Relaxed point defects in Ti3GeO8 (C222)

Each is one defect in a periodic cell, named by the atoms that it adds and removes. Nearby atoms may have rearranged, and its site needn't be the most stable one. Unless it was free, the lattice is the bulk crystal's, which may come from another functional.

V in place of one Ti atom (Ge6O48Ti17V, atomic moments summing to 1 μB), loosely relaxed in r2SCAN:
72
Lattice="0 -9.5649 0 0 0 -10.5933 7.9446 -4.7824 -5.2967" pbc="T T T"
O 7.943 -6.742 -15.888
Ti 6.61 -11.965 -14.574
O 6.593 -4.398 -14.552
O 6.653 -9.985 -14.521
Ge 5.28 -4.792 -13.253
O 5.294 -12.443 -13.244
O 5.289 -6.692 -13.247
O 3.948 -9.953 -11.938
O 6.629 -9.176 -11.943
Ti 6.616 -7.168 -11.928
O 6.603 -5.165 -11.947
O 3.977 -4.392 -11.95
Ti 3.967 -2.39 -11.924
O 5.294 -11.524 -10.598
Ti 5.295 -9.563 -10.604
O 0.01 -7.605 -10.575
O 5.297 -7.604 -10.598
O 2.649 -6.741 -10.596
O 7.94 -6.736 -10.597
Ti 2.644 -4.782 -10.595
Ti 7.909 -4.767 -10.564
O 2.646 -2.821 -10.594
Ti 6.622 -11.941 -9.274
Ti 3.977 -7.165 -9.274
O 3.987 -5.167 -9.251
Ti 1.322 -2.389 -9.269
O 1.337 -9.952 -9.245
O 6.626 -9.952 -9.241
O 3.961 -9.169 -9.247
O 1.31 -4.393 -9.245
O 6.596 -4.398 -9.241
Ge 2.66 -9.552 -7.951
O 5.293 -12.441 -7.938
O 7.93 -11.466 -7.923
Ge 7.942 -9.561 -7.941
O 7.937 -7.655 -7.946
O 2.675 -7.641 -7.935
O 0.036 -6.731 -7.902
O 5.3 -6.684 -7.946
Ge 0.011 -4.785 -7.93
Ge 5.286 -4.779 -7.935
O 0.001 -2.875 -7.946
O 2.649 -1.893 -7.942
O 1.329 -9.136 -6.656
V 1.307 -7.246 -6.668
O 3.958 -9.955 -6.63
O 6.639 -9.175 -6.63
Ti 6.619 -7.169 -6.624
O 1.297 -5.154 -6.644
O 6.603 -5.169 -6.64
O 3.979 -4.394 -6.643
Ti 3.965 -2.399 -6.623
O 5.299 -11.532 -5.291
Ti 5.297 -9.564 -5.292
O 0.001 -7.6 -5.258
O 5.29 -7.608 -5.302
O 2.612 -6.779 -5.335
Ti 2.597 -4.806 -5.332
O 2.636 -2.836 -5.305
O 1.343 -9.95 -3.965
Ti 3.946 -7.164 -3.999
O 3.962 -5.192 -3.966
Ti 1.32 -2.393 -3.984
O 3.969 -9.175 -3.942
O 1.304 -4.39 -3.943
Ge 2.644 -9.563 -2.654
O 2.637 -7.655 -2.657
O 2.643 -1.905 -2.652
O 1.331 -9.174 -1.352
Ti 1.322 -7.17 -1.329
O 1.309 -5.168 -1.344
Ti 0.001 -0.001 -0.002

V in place of one Ti atom (Ge16O128Ti47V, charge +1), relaxed in r2SCAN:
192
Lattice="-10.5928 -9.5649 0 -10.5928 9.5649 0 0 -9.5649 -10.5933" pbc="T T T"
O -10.583 -17.17 -10.578
O -13.238 -16.321 -10.589
O -7.955 -16.307 -10.578
Ti -13.241 -14.354 -10.592
O -7.952 -12.387 -10.592
O -15.888 -11.515 -10.592
O -10.601 -11.523 -10.589
O -5.299 -11.529 -10.59
Ti -15.889 -9.558 -10.592
Ti -10.593 -9.562 -10.591
Ti -5.298 -9.568 -10.59
O -15.893 -7.592 -10.588
Ti -13.24 -4.779 -10.59
Ti -7.944 -4.785 -10.591
O -13.238 -2.818 -10.59
O -7.937 -2.824 -10.589
O -10.586 -1.96 -10.592
Ti -14.566 -11.956 -9.268
Ti -9.271 -11.951 -9.267
Ti -3.973 -11.956 -9.268
Ti -17.207 -7.158 -9.276
Ti -11.917 -7.172 -9.267
Ti -6.621 -7.175 -9.267
Ti -1.333 -7.188 -9.277
O -17.195 -5.167 -9.25
Ti -9.267 -2.396 -9.267
O -11.891 -14.772 -9.228
O -14.571 -13.962 -9.241
O -9.275 -13.962 -9.232
O -14.56 -9.951 -9.242
O -9.256 -9.953 -9.247
O -3.96 -9.957 -9.245
O -11.934 -9.174 -9.249
O -6.634 -9.176 -9.245
O -1.343 -9.181 -9.25
O -17.24 -9.142 -9.228
O -11.904 -5.172 -9.246
O -6.603 -5.174 -9.25
O -14.578 -4.391 -9.244
O -9.281 -4.394 -9.246
O -9.263 -0.385 -9.232
O -5.299 -2.874 -7.951
O -10.547 -16.285 -7.892
Ge -10.591 -14.351 -7.943
O -10.587 -12.445 -7.937
O -13.24 -11.472 -7.95
O -7.945 -11.469 -7.943
Ge -13.241 -9.564 -7.944
Ge -7.946 -9.562 -7.944
O -13.246 -7.655 -7.946
O -7.944 -7.653 -7.945
O -2.636 -7.657 -7.936
O -18.583 -7.627 -7.894
O -15.902 -6.689 -7.935
O -10.594 -6.693 -7.944
O -5.292 -6.692 -7.945
Ge -15.889 -4.78 -7.943
Ge -10.592 -4.787 -7.944
Ge -5.297 -4.785 -7.944
O -15.888 -2.872 -7.937
O -10.593 -2.877 -7.944
O -13.243 -1.909 -7.936
O -7.951 -1.901 -7.936
Ge -13.241 -0.004 -7.943
Ge -7.946 0.003 -7.943
O -17.214 -4.395 -6.65
O -11.915 -0.387 -6.652
O -11.885 -13.965 -6.629
Ti -11.915 -11.952 -6.622
Ti -6.616 -11.948 -6.625
O -11.931 -9.955 -6.643
O -6.633 -9.953 -6.641
O -14.554 -9.176 -6.641
O -9.255 -9.174 -6.642
O -3.955 -9.174 -6.641
Ti -14.563 -7.173 -6.622
Ti -9.269 -7.174 -6.622
Ti -3.974 -7.175 -6.621
O -19.868 -5.242 -6.645
O -14.582 -5.173 -6.642
O -9.281 -5.173 -6.642
O -3.983 -5.172 -6.642
O -11.904 -4.395 -6.641
O -6.606 -4.393 -6.643
Ti -11.921 -2.4 -6.626
Ti -6.622 -2.395 -6.622
O -6.652 -0.383 -6.629
O -9.262 0.46 -6.645
V -9.269 2.39 -6.611
O -10.595 -11.523 -5.294
Ti -10.594 -9.561 -5.297
Ti -5.297 -9.561 -5.294
O -15.904 -7.604 -5.305
O -10.594 -7.602 -5.295
O -5.291 -7.602 -5.292
O -18.585 -6.77 -5.339
O -13.247 -6.745 -5.292
O -7.944 -6.745 -5.295
O -2.633 -6.743 -5.305
Ti -18.524 -4.763 -5.281
Ti -13.241 -4.786 -5.294
Ti -7.944 -4.787 -5.297
Ti -2.653 -4.779 -5.298
O -18.543 -2.827 -5.299
O -13.24 -2.825 -5.289
O -7.944 -2.825 -5.295
O -2.649 -2.824 -5.304
O -15.892 -1.957 -5.289
O -10.589 -1.955 -5.299
O -5.296 -1.959 -5.303
Ti -10.608 -0.02 -5.28
Ti -5.292 -0.004 -5.298
O -10.545 1.988 -5.338
Ti -9.275 -11.946 -3.967
Ti -11.918 -7.176 -3.97
Ti -6.621 -7.172 -3.97
O -17.215 -5.191 -3.96
O -19.889 -4.399 -3.967
Ti -14.566 -2.392 -3.969
Ti -9.263 -2.401 -3.967
Ti -3.973 -2.391 -3.972
O -14.543 -0.386 -3.95
O -9.241 -0.385 -3.968
O -11.917 0.408 -3.958
Ti -11.923 2.408 -3.967
Ti -6.617 2.375 -3.968
O -9.255 -9.954 -3.949
O -11.931 -9.176 -3.948
O -6.629 -9.174 -3.943
O -11.909 -5.174 -3.944
O -6.607 -5.172 -3.949
O -14.588 -4.397 -3.95
O -9.283 -4.394 -3.948
O -3.985 -4.392 -3.949
O -3.959 -0.391 -3.95
O -6.627 0.389 -3.941
O -11.911 4.393 -3.941
O -15.897 -6.695 -2.653
O -5.3 -2.871 -2.651
O -13.235 1.912 -2.653
O -7.953 1.909 -2.66
O -10.586 2.874 -2.658
Ge -7.944 -9.562 -2.646
O -13.244 -7.658 -2.647
O -7.941 -7.653 -2.641
O -10.598 -6.693 -2.64
O -5.294 -6.688 -2.646
Ge -15.889 -4.786 -2.645
Ge -10.594 -4.786 -2.646
Ge -5.298 -4.781 -2.648
O -15.888 -2.877 -2.645
O -10.599 -2.876 -2.648
O -18.533 -1.906 -2.647
O -13.244 -1.905 -2.644
O -7.953 -1.909 -2.645
O -2.646 -1.911 -2.65
Ge -13.242 0.002 -2.645
Ge -7.946 -0.003 -2.645
Ge -2.647 -0.003 -2.648
Ge -10.592 4.784 -2.645
O -10.586 6.692 -2.646
O -17.2 -4.395 -1.352
O -11.929 -0.387 -1.352
O -9.255 -9.175 -1.342
Ti -9.269 -7.173 -1.325
O -14.576 -5.183 -1.342
O -9.281 -5.172 -1.343
O -11.899 -4.398 -1.335
O -6.606 -4.392 -1.345
Ti -17.212 -2.389 -1.323
Ti -11.918 -2.393 -1.324
Ti -6.621 -2.391 -1.323
Ti -1.323 -2.391 -1.323
O -17.231 -0.385 -1.336
O -6.635 -0.392 -1.344
O -1.337 -0.391 -1.345
O -14.554 0.4 -1.341
O -9.256 0.391 -1.349
O -3.959 0.386 -1.346
Ti -14.565 2.401 -1.324
Ti -9.268 2.392 -1.321
Ti -3.973 2.382 -1.325
O -14.577 4.396 -1.346
O -9.281 4.392 -1.349
O -11.902 5.174 -1.343
Ti -7.945 -4.778 -0.002
O -13.243 -2.832 0.001
O -10.595 1.963 -0.004
O -5.297 1.958 -0.001
O -13.242 2.825 -0.001
O -7.942 2.82 -0.003
Ti -10.592 9.561 -0.002

Hg in place of one Ge atom (Ge5HgO48Ti18, charge -2), loosely relaxed in r2SCAN:
72
Lattice="0 -9.5649 0 0 0 -10.5933 7.9446 -4.7824 -5.2967" pbc="T T T"
Ti 6.686 -12.021 -14.569
O 6.61 -4.436 -14.555
O 6.649 -9.982 -14.517
O 5.307 -12.446 -13.26
O 7.923 -7.671 -13.288
O 7.918 -11.46 -13.192
O 5.312 -6.678 -13.227
Ge 5.286 -4.78 -13.242
O 4.036 -9.985 -12.043
O 6.663 -9.146 -11.955
O 3.962 -4.361 -11.974
Ti 3.983 -11.955 -11.933
Ti 6.687 -7.107 -11.92
O 6.615 -5.127 -11.933
O 2.728 -6.63 -10.764
Ti 5.327 -9.498 -10.688
O 5.266 -11.496 -10.587
O 5.476 -7.514 -10.576
Ti 2.588 -4.711 -10.608
O 2.64 -2.777 -10.611
Ti 0.065 -0.092 -10.564
O 7.926 -12.302 -10.539
O 0.132 -7.653 -10.515
O 3.749 -8.894 -9.799
Ti 3.966 -7.012 -9.357
Ti 6.594 -11.965 -9.281
O 4.026 -5.042 -9.316
O 1.29 -4.475 -9.28
O 1.282 -10.094 -9.243
O 6.508 -9.93 -9.208
O 6.623 -4.373 -9.24
Ti 1.395 -2.356 -9.175
O 7.894 -7.668 -7.97
O 2.663 -7.175 -8.045
O 5.3 -6.674 -7.992
O 5.298 -12.456 -7.901
O 7.887 -11.467 -7.913
Hg 3.421 -9.558 -7.924
Ge 7.865 -9.568 -7.944
Ge 0.023 -4.783 -7.944
Ge 5.314 -4.783 -7.945
O 2.665 -2.384 -7.846
O 6.51 -9.202 -6.679
O 1.279 -9.034 -6.651
Ti 1.391 -7.203 -6.719
O 6.628 -5.193 -6.656
Ti 6.597 -7.165 -6.613
O 1.299 -5.092 -6.618
O 4.03 -4.52 -6.57
Ti 3.967 -2.557 -6.535
O 3.724 -10.247 -6.048
O 0.126 -1.913 -5.367
O 5.492 -11.615 -5.334
Ti 0.064 -9.471 -5.324
O 5.258 -7.638 -5.312
O 2.641 -6.791 -5.28
O 7.917 -6.828 -5.343
Ti 2.586 -4.856 -5.277
Ti 5.323 -9.632 -5.2
O 2.729 -2.94 -5.122
O 1.374 -9.935 -3.964
Ti 3.984 -7.174 -3.961
Ti 1.314 -2.405 -3.967
O 3.958 -5.203 -3.913
O 1.227 -4.431 -3.949
O 4.046 -9.138 -3.829
O 2.599 -7.652 -2.676
Ge 2.648 -9.563 -2.646
O 2.604 -1.909 -2.621
O 1.233 -5.139 -1.353
O 1.372 -9.195 -1.332
Ti 1.314 -7.159 -1.333

Hg in place of one Ge atom (Ge5HgO48Ti18), loosely relaxed in r2SCAN:
72
Lattice="0 -9.5649 0 0 0 -10.5933 7.9446 -4.7824 -5.2967" pbc="T T T"
Ti 6.623 -11.985 -14.568
O 6.606 -4.404 -14.554
O 6.64 -9.949 -14.54
O 7.909 -7.69 -13.279
O 5.312 -6.698 -13.269
O 5.306 -12.446 -13.234
O 7.9 -11.456 -13.218
Ge 5.304 -4.793 -13.25
O 6.632 -9.191 -11.965
O 3.987 -4.398 -11.972
O 3.956 -9.956 -11.942
Ti 6.625 -7.163 -11.929
O 6.6 -5.176 -11.938
Ti 3.97 -2.398 -11.933
Ti 5.35 -9.563 -10.665
O 2.687 -6.735 -10.661
O 2.607 -2.847 -10.668
O 7.91 -12.37 -10.577
O 5.255 -11.518 -10.567
O 0.042 -7.632 -10.57
O 5.327 -7.587 -10.633
Ti 2.65 -4.79 -10.646
Ti 7.895 -4.774 -10.535
Ti 6.621 -11.943 -9.275
O 1.275 -10.103 -9.329
O 6.647 -9.957 -9.268
O 4.057 -9.038 -9.298
Ti 3.963 -7.068 -9.274
O 4.025 -5.093 -9.306
O 1.28 -4.485 -9.302
Ti 1.338 -2.512 -9.276
O 6.611 -4.409 -9.238
Hg 2.65 -9.574 -7.956
Ge 7.94 -9.571 -7.954
O 7.939 -7.662 -7.966
O 2.651 -7.157 -7.953
O 5.343 -6.669 -7.987
Ge 0.011 -4.79 -7.952
Ge 5.29 -4.788 -7.952
O 2.654 -2.418 -7.958
O 5.344 -12.469 -7.916
O 7.937 -11.478 -7.936
O 6.634 -9.188 -6.653
O 6.607 -5.172 -6.662
O 4.01 -10.1 -6.566
O 1.248 -9.042 -6.605
Ti 6.621 -7.197 -6.636
Ti 1.342 -7.07 -6.643
O 1.276 -5.098 -6.602
O 4.019 -4.482 -6.606
Ti 3.961 -2.51 -6.641
Ti 7.897 -4.798 -5.368
O 5.344 -11.552 -5.292
O 5.254 -7.63 -5.342
O 7.905 -6.776 -5.322
Ti 2.65 -4.789 -5.261
O 0.043 -1.949 -5.337
Ti 5.355 -9.584 -5.243
O 2.61 -6.737 -5.245
O 2.69 -2.845 -5.244
O 1.343 -9.951 -3.961
Ti 3.975 -7.183 -3.978
Ti 1.328 -2.394 -3.978
O 3.973 -9.186 -3.944
O 3.988 -5.181 -3.939
O 1.314 -4.394 -3.936
Ge 2.652 -9.569 -2.656
O 2.651 -7.67 -2.654
O 2.651 -1.904 -2.658
O 1.333 -9.187 -1.363
O 1.309 -5.181 -1.374
Ti 1.328 -7.18 -1.341

Hg in place of one Ge atom (Ge5HgO48Ti18, charge -1, atomic moments summing to 1 μB), loosely relaxed in r2SCAN:
72
Lattice="0 -9.5649 0 0 0 -10.5933 7.9446 -4.7824 -5.2967" pbc="T T T"
Ti 6.641 -11.989 -14.555
O 6.644 -9.965 -14.527
O 6.609 -4.413 -14.541
O 7.908 -7.682 -13.291
O 5.32 -6.689 -13.275
O 5.312 -12.443 -13.214
O 7.9 -11.449 -13.183
Ge 5.299 -4.785 -13.24
O 6.638 -9.167 -11.956
O 3.98 -4.392 -11.966
O 3.951 -9.945 -11.932
Ti 6.639 -7.145 -11.927
O 6.592 -5.16 -11.925
Ti 3.972 -2.39 -11.921
O 5.344 -7.536 -10.654
O 2.689 -6.729 -10.661
O 2.605 -2.845 -10.663
O 5.239 -11.497 -10.552
Ti 5.337 -9.524 -10.646
Ti 2.648 -4.786 -10.624
Ti 7.902 -14.305 -10.539
O 7.893 -12.322 -10.53
O 0.063 -7.642 -10.542
O 1.254 -10.141 -9.373
Ti 6.599 -11.927 -9.26
O 6.645 -9.943 -9.259
O 4.097 -8.99 -9.314
Ti 3.962 -7.072 -9.27
O 4.02 -5.074 -9.299
O 1.278 -4.494 -9.295
Ti 1.333 -2.496 -9.273
O 6.602 -4.385 -9.225
O 7.925 -7.661 -7.972
O 5.335 -6.663 -7.997
O 5.33 -12.461 -7.891
O 7.919 -11.472 -7.908
Hg 2.647 -9.564 -7.947
Ge 7.939 -9.568 -7.944
O 2.648 -7.14 -7.944
Ge 0.005 -4.784 -7.942
Ge 5.289 -4.781 -7.943
O 2.644 -2.423 -7.943
O 6.595 -5.184 -6.654
O 6.627 -9.196 -6.646
O 1.2 -8.995 -6.573
Ti 6.597 -7.206 -6.633
Ti 1.336 -7.077 -6.626
O 1.276 -5.078 -6.589
O 4.016 -4.49 -6.592
Ti 3.953 -2.492 -6.625
O 4.026 -10.138 -6.503
O 5.368 -11.596 -5.254
O 5.232 -7.641 -5.345
O 7.877 -6.818 -5.342
Ti 2.648 -4.787 -5.264
Ti 7.901 -4.828 -5.348
O 0.057 -1.933 -5.338
Ti 5.339 -9.613 -5.245
O 2.605 -6.732 -5.227
O 2.692 -2.845 -5.221
O 1.343 -9.944 -3.953
Ti 3.977 -7.18 -3.971
Ti 1.321 -2.39 -3.972
O 3.98 -9.184 -3.921
O 3.987 -5.178 -3.929
O 1.314 -4.392 -3.922
Ge 2.648 -9.563 -2.647
O 2.647 -7.663 -2.646
O 2.646 -1.899 -2.645
O 1.319 -9.184 -1.368
O 1.306 -5.176 -1.365
Ti 1.319 -7.179 -1.328

Cr in place of one Ge atom (CrGe5O48Ti18, charge +2), loosely relaxed in r2SCAN:
72
Lattice="0 -9.5649 0 0 0 -10.5933 7.9446 -4.7824 -5.2967" pbc="T T T"
Ti 6.629 -11.977 -14.571
O 6.631 -9.938 -14.53
O 6.641 -4.398 -14.527
O 5.296 -12.445 -13.256
O 5.291 -6.688 -13.221
Ge 5.305 -4.784 -13.24
O 6.64 -5.172 -11.951
O 3.95 -9.944 -11.921
O 6.647 -9.201 -11.932
Ti 6.629 -7.16 -11.916
O 3.994 -4.394 -11.936
Ti 3.975 -2.394 -11.927
Ti 5.346 -9.572 -10.66
O 5.31 -11.529 -10.612
O 5.283 -7.635 -10.579
O 2.632 -6.748 -10.578
O 7.93 -6.744 -10.575
Ti 2.643 -4.78 -10.627
O 2.656 -2.819 -10.581
O 0.008 -1.938 -10.579
Ti 7.903 -4.784 -10.532
Ti 6.608 -11.943 -9.272
Ti 3.969 -7.135 -9.287
O 3.986 -5.182 -9.255
Ti 1.323 -2.422 -9.278
O 1.405 -9.958 -9.171
O 6.594 -9.953 -9.228
O 3.876 -9.186 -9.169
O 1.316 -4.387 -9.246
O 6.604 -4.414 -9.242
O 5.28 -12.45 -7.967
O 7.942 -11.469 -7.96
O 0.026 -6.687 -7.981
Cr 2.654 -9.564 -7.942
Ge 7.931 -9.565 -7.944
O 2.645 -7.664 -7.946
O 5.278 -6.687 -7.919
Ge 0.027 -4.786 -7.946
Ge 5.273 -4.787 -7.943
O 0.001 -2.885 -7.933
O 2.647 -1.908 -7.938
O 3.878 -9.953 -6.709
O 1.409 -9.175 -6.711
O 6.596 -9.182 -6.655
Ti 6.611 -7.189 -6.619
Ti 1.32 -7.139 -6.606
O 1.311 -5.178 -6.634
O 6.601 -5.157 -6.642
O 3.981 -4.391 -6.64
Ti 3.975 -2.433 -6.609
Ti 7.904 -4.781 -5.356
O 7.924 -12.389 -5.323
O 5.292 -11.504 -5.317
O 0.002 -7.627 -5.314
O 5.314 -7.609 -5.271
O 2.659 -6.749 -5.31
Ti 2.647 -4.783 -5.26
O 2.641 -2.822 -5.302
Ti 5.343 -9.566 -5.231
O 1.345 -9.944 -3.966
O 3.947 -9.189 -3.968
Ti 3.976 -7.174 -3.964
O 3.995 -5.173 -3.951
O 1.298 -4.396 -3.951
Ti 1.319 -2.393 -3.964
Ge 2.648 -9.566 -2.647
O 2.647 -7.665 -2.647
O 0 -2.88 -2.63
O 2.646 -1.902 -2.645
O 1.349 -9.187 -1.326
Ti 1.318 -7.173 -1.336
O 1.297 -5.171 -1.341

Cr in place of one Ge atom (CrGe5O48Ti18, atomic moments summing to 1.8 μB), loosely relaxed in r2SCAN:
72
Lattice="0 -9.5649 0 0 0 -10.5933 7.9446 -4.7824 -5.2967" pbc="T T T"
Ti 6.638 -11.962 -14.549
O 6.644 -9.964 -14.524
O 6.616 -4.4 -14.536
O 5.306 -12.445 -13.23
O 7.944 -7.664 -13.242
O 5.298 -6.689 -13.221
Ge 5.304 -4.786 -13.232
Ti 3.98 -11.96 -11.91
O 3.955 -9.947 -11.91
O 6.646 -9.178 -11.924
Ti 6.627 -7.172 -11.906
O 6.636 -5.168 -11.941
O 3.998 -4.391 -11.926
O 5.307 -11.523 -10.59
Ti 5.312 -9.555 -10.589
O 0.004 -7.608 -10.592
O 5.3 -7.609 -10.584
O 2.66 -6.748 -10.597
Ti 2.656 -4.789 -10.581
O 2.653 -2.823 -10.581
Ti 6.625 -11.952 -9.267
O 1.319 -9.966 -9.261
Ti 1.311 -2.395 -9.28
O 6.647 -9.957 -9.24
O 3.985 -9.178 -9.183
Ti 3.954 -7.195 -9.241
O 3.991 -5.178 -9.244
O 1.316 -4.4 -9.24
O 6.609 -4.4 -9.239
Cr 2.614 -9.624 -7.965
O 2.608 -7.613 -7.979
O 5.288 -12.438 -7.948
O 7.943 -7.66 -7.944
O 0.005 -6.699 -7.927
O 5.28 -6.696 -7.925
Ge 0.01 -4.791 -7.935
Ge 5.284 -4.783 -7.94
O 2.639 -1.93 -7.944
Ti 3.991 -11.931 -6.606
O 3.988 -9.982 -6.61
O 1.402 -9.185 -6.611
O 6.646 -9.178 -6.632
Ti 1.355 -7.189 -6.629
Ti 6.614 -7.189 -6.623
O 1.313 -5.178 -6.629
O 6.602 -5.169 -6.65
O 3.992 -4.395 -6.633
O 5.317 -11.545 -5.277
Ti -0.001 -9.559 -5.267
Ti 5.302 -9.578 -5.282
O 0.005 -7.616 -5.288
O 5.309 -7.614 -5.279
O 2.668 -6.748 -5.302
O 7.939 -6.748 -5.308
Ti 2.659 -4.781 -5.301
Ti 7.922 -4.781 -5.325
O 2.65 -2.818 -5.299
O 0.006 -1.962 -5.289
Ti 3.98 -7.175 -3.967
Ti 1.331 -2.394 -3.968
O 1.34 -9.957 -3.932
O 3.972 -9.182 -3.931
O 3.993 -5.177 -3.941
O 1.327 -4.389 -3.938
Ge 2.657 -9.568 -2.636
O 2.649 -7.662 -2.646
O 0.003 -6.691 -2.641
Ge 0.012 -4.782 -2.642
O 2.66 -1.909 -2.64
O 1.345 -9.179 -1.337
Ti 1.331 -7.173 -1.321
O 1.319 -5.175 -1.341

Cr in place of one Ge atom (CrGe5O48Ti18, charge -2, atomic moments summing to 1.8 μB), loosely relaxed in r2SCAN:
72
Lattice="0 -9.5649 0 0 0 -10.5933 7.9446 -4.7824 -5.2967" pbc="T T T"
Ti 6.628 -11.964 -14.561
O 6.647 -9.958 -14.535
O 6.594 -4.407 -14.545
O 5.299 -12.444 -13.223
O 5.303 -6.688 -13.245
Ge 5.289 -4.783 -13.238
O 6.647 -9.172 -11.952
Ti 3.975 -11.955 -11.915
O 3.962 -9.951 -11.949
Ti 6.625 -7.17 -11.923
O 6.595 -5.163 -11.933
O 3.981 -4.396 -11.938
Ti 7.936 -14.327 -10.587
O 7.923 -12.372 -10.571
O 5.282 -11.518 -10.584
Ti 5.302 -9.549 -10.594
O 0.006 -7.617 -10.585
O 5.316 -7.591 -10.616
O 2.659 -6.744 -10.603
Ti 2.647 -4.788 -10.575
O 2.639 -2.828 -10.599
Ti 6.614 -11.951 -9.265
O 1.293 -9.977 -9.288
O 6.644 -9.942 -9.253
O 4.001 -9.162 -9.288
Ti 3.955 -7.202 -9.258
Ti 1.335 -2.369 -9.26
O 3.987 -5.158 -9.249
O 1.309 -4.41 -9.249
O 6.592 -4.392 -9.233
O 7.94 -7.662 -7.955
O 5.295 -6.695 -7.951
O 0.004 -2.873 -7.955
O 5.288 -12.438 -7.926
O 7.936 -11.47 -7.933
Cr 2.648 -9.569 -7.945
O 2.65 -7.584 -7.945
O 0.002 -6.696 -7.932
Ge 0.009 -4.787 -7.944
Ge 5.285 -4.784 -7.941
O 2.644 -1.989 -7.945
O 6.592 -5.179 -6.65
Ti 3.963 -11.932 -6.634
O 3.998 -9.975 -6.604
O 1.295 -9.164 -6.604
O 6.644 -9.186 -6.64
Ti 1.335 -7.203 -6.633
Ti 6.611 -7.181 -6.628
O 1.307 -5.155 -6.634
O 3.985 -4.411 -6.634
O 5.307 -11.544 -5.275
Ti 5.302 -9.585 -5.291
O 5.288 -7.617 -5.306
O 7.928 -6.762 -5.314
O 2.645 -6.743 -5.288
Ti 2.646 -4.787 -5.312
Ti 7.937 -4.798 -5.298
O 2.647 -2.825 -5.29
O 0.007 -1.952 -5.299
Ti 3.969 -7.176 -3.976
Ti 1.324 -2.39 -3.978
O 1.332 -9.95 -3.944
O 3.964 -9.186 -3.943
O 3.98 -5.171 -3.943
O 1.315 -4.393 -3.944
O 2.649 -7.663 -2.65
Ge 2.647 -9.564 -2.648
Ge 0.005 -4.786 -2.646
O 2.644 -1.906 -2.65
O 1.332 -9.187 -1.355
Ti 1.321 -7.177 -1.323
O 1.313 -5.169 -1.346

Cr in place of one Ge atom (CrGe5O48Ti18, charge -1, atomic moments summing to 2.7 μB), loosely relaxed in r2SCAN:
72
Lattice="0 -9.5649 0 0 0 -10.5933 7.9446 -4.7824 -5.2967" pbc="T T T"
Ti 7.944 -4.804 -15.888
Ti 6.633 -11.966 -14.556
O 6.653 -9.968 -14.524
O 6.601 -4.403 -14.541
O 5.307 -12.445 -13.225
O 5.305 -6.691 -13.241
Ge 5.295 -4.786 -13.234
Ti 3.978 -11.959 -11.909
O 3.968 -9.956 -11.94
O 6.654 -9.171 -11.942
Ti 6.632 -7.171 -11.918
O 6.602 -5.169 -11.929
O 3.987 -4.392 -11.934
Ti 7.941 -14.332 -10.58
O 7.934 -12.369 -10.562
O 5.298 -11.522 -10.585
Ti 5.309 -9.55 -10.592
O 0.011 -7.617 -10.583
O 5.318 -7.588 -10.608
O 2.657 -6.75 -10.594
Ti 2.654 -4.787 -10.566
O 2.654 -2.825 -10.591
Ti 6.617 -11.952 -9.26
O 1.299 -9.982 -9.279
O 4.011 -9.155 -9.276
Ti 3.965 -7.207 -9.252
Ti 1.342 -2.368 -9.251
O 6.649 -9.952 -9.243
O 3.994 -5.167 -9.246
O 1.316 -4.409 -9.244
O 6.599 -4.387 -9.228
O 5.298 -12.438 -7.927
Cr 2.654 -9.57 -7.936
O 2.653 -7.58 -7.937
O 0.009 -6.701 -7.927
O 5.296 -6.701 -7.943
Ge 0.018 -4.787 -7.937
Ge 5.29 -4.787 -7.936
O 0.008 -2.873 -7.948
O 2.652 -1.991 -7.934
Ti 3.967 -11.934 -6.627
O 4.006 -9.983 -6.591
O 1.301 -9.155 -6.593
O 6.652 -9.185 -6.629
Ti 1.341 -7.207 -6.627
Ti 6.619 -7.183 -6.62
O 1.313 -5.166 -6.627
O 6.599 -5.185 -6.646
O 3.993 -4.408 -6.628
O 5.319 -11.551 -5.268
Ti 5.31 -9.587 -5.283
O 5.299 -7.617 -5.29
O 2.653 -6.75 -5.285
O 7.937 -6.767 -5.311
Ti 2.653 -4.786 -5.309
O 2.655 -2.825 -5.282
O 0.009 -1.956 -5.292
Ti 3.977 -7.178 -3.972
Ti 1.328 -2.394 -3.972
O 1.337 -9.957 -3.934
O 3.972 -9.181 -3.932
O 3.985 -5.181 -3.939
O 1.323 -4.392 -3.938
Ge 2.654 -9.568 -2.641
O 2.653 -7.661 -2.642
O -0.001 -6.692 -2.631
Ge 0.013 -4.786 -2.64
O -0.001 -2.88 -2.649
O 2.653 -1.911 -2.64
O 1.339 -9.18 -1.348
Ti 1.329 -7.179 -1.316
O 1.321 -5.18 -1.341
